Relaxed structures: P42/nmc ZrO2(100) on P-3m1 SrMg2As2(10-11)

4 cells of ZrO2(100) on 2 of SrMg2As2(10-11), with [02-1] along [2-1-1-3]; the film is strained by +2.3% and −4.3% in the plane and +2.2% along its normal. The learned potential PET-MAD placed the film on the substrate, for up to three pairs of terminations. DFT then relaxed up to 6 Å on each side of the interface, with the rest of the substrate held and the rest of the film rigid, and the same atoms of each slab alone.

The strained slab of P42/nmc ZrO2(100) alone (88 O and 44 Zr atoms), relaxed in r2SCAN+rVV10:
132
Lattice="2.201 8.3142 0 -8.804 0 0 0 0 32" pbc="T T F"
O -2.811 1.454 6.668
O -7.309 1.553 6.748
O -0.06 3.533 6.668
O -4.558 3.632 6.748
O -6.112 5.611 6.668
O -1.807 5.71 6.748
O -3.361 7.69 6.668
O 0.944 7.788 6.748
Zr -0.71 1.558 7.049
Zr -6.763 3.637 7.049
Zr -4.012 5.716 7.049
Zr -1.261 7.794 7.049
Zr -6.443 0.481 8.3
Zr -3.692 2.559 8.3
Zr -0.941 4.638 8.3
Zr -6.993 6.716 8.3
O -4.329 0.568 8.562
O 0.114 0.552 8.632
O -5.939 2.631 8.632
O -1.578 2.646 8.562
O -3.187 4.709 8.632
O 1.173 4.725 8.562
O -4.88 6.803 8.562
O -0.436 6.788 8.632
O -6.728 0.845 10.438
O -3.976 2.923 10.438
O -1.225 5.002 10.438
O 1.526 7.08 10.438
O -2.336 0.846 10.568
Zr -0.342 1.059 10.619
O 0.415 2.924 10.569
Zr -6.394 3.138 10.619
O -5.638 5.003 10.568
Zr -3.643 5.216 10.619
O -2.886 7.081 10.569
Zr -0.892 7.295 10.619
Zr -6.058 0.028 12.326
O -8.443 0.232 12.326
O -4.029 0.204 12.328
Zr -3.307 2.107 12.326
O -5.692 2.31 12.326
O -1.278 2.283 12.328
Zr -0.556 4.186 12.326
O -7.331 4.361 12.328
O -2.94 4.389 12.326
Zr -6.609 6.264 12.326
O -4.579 6.44 12.328
O -0.189 6.467 12.326
O -6.698 0.799 14.165
O -2.308 0.825 14.166
Zr -0.279 1.003 14.164
O -3.947 2.877 14.165
O 0.443 2.904 14.166
Zr -6.332 3.082 14.164
O -5.61 4.982 14.166
O -1.195 4.956 14.165
Zr -3.581 5.16 14.164
O 1.556 7.034 14.165
O -2.859 7.061 14.166
Zr -0.83 7.239 14.164
Zr -6.058 0.028 16.003
O -8.443 0.232 16.003
O -4.029 0.204 16.004
Zr -3.307 2.107 16.003
O -5.692 2.31 16.003
O -1.278 2.283 16.004
Zr -0.556 4.186 16.003
O -7.331 4.361 16.004
O -2.94 4.389 16.003
Zr -6.609 6.264 16.003
O -4.579 6.44 16.004
O -0.189 6.467 16.003
O -6.698 0.799 17.842
O -2.308 0.825 17.842
Zr -0.279 1.003 17.841
O -3.947 2.877 17.842
O 0.443 2.904 17.842
Zr -6.332 3.082 17.841
O -5.61 4.982 17.842
O -1.195 4.956 17.842
Zr -3.581 5.16 17.841
O 1.556 7.034 17.842
O -2.859 7.061 17.842
Zr -0.83 7.239 17.841
Zr -6.058 0.028 19.68
O -8.443 0.232 19.68
O -4.029 0.204 19.681
Zr -3.307 2.107 19.68
O -5.692 2.31 19.68
O -1.278 2.283 19.681
Zr -0.556 4.186 19.68
O -7.331 4.361 19.681
O -2.94 4.389 19.68
Zr -6.609 6.264 19.68
O -4.579 6.44 19.681
O -0.189 6.467 19.68
O -2.333 0.838 21.43
Zr -0.343 1.056 21.38
O 0.419 2.917 21.43
Zr -6.396 3.134 21.38
O -5.634 4.996 21.43
Zr -3.645 5.213 21.38
O -2.883 7.074 21.43
Zr -0.893 7.291 21.38
O -6.721 0.84 21.564
O -3.97 2.918 21.564
O -1.219 4.997 21.564
O 1.533 7.075 21.564
O -4.333 0.577 23.45
O 0.11 0.56 23.368
O -5.943 2.639 23.368
O -1.582 2.655 23.45
O -3.192 4.717 23.368
O 1.169 4.734 23.45
O -4.884 6.813 23.45
O -0.441 6.796 23.368
Zr -6.444 0.485 23.712
Zr -3.693 2.563 23.712
Zr -0.941 4.642 23.712
Zr -6.994 6.721 23.712
Zr -0.707 1.56 24.956
Zr -6.76 3.639 24.956
Zr -4.008 5.717 24.956
Zr -1.257 7.796 24.956
O -2.803 1.451 25.346
O -7.311 1.554 25.268
O -0.052 3.53 25.346
O -4.56 3.632 25.268
O -6.104 5.609 25.346
O -1.809 5.711 25.268
O -3.353 7.687 25.346
O 0.943 7.789 25.268
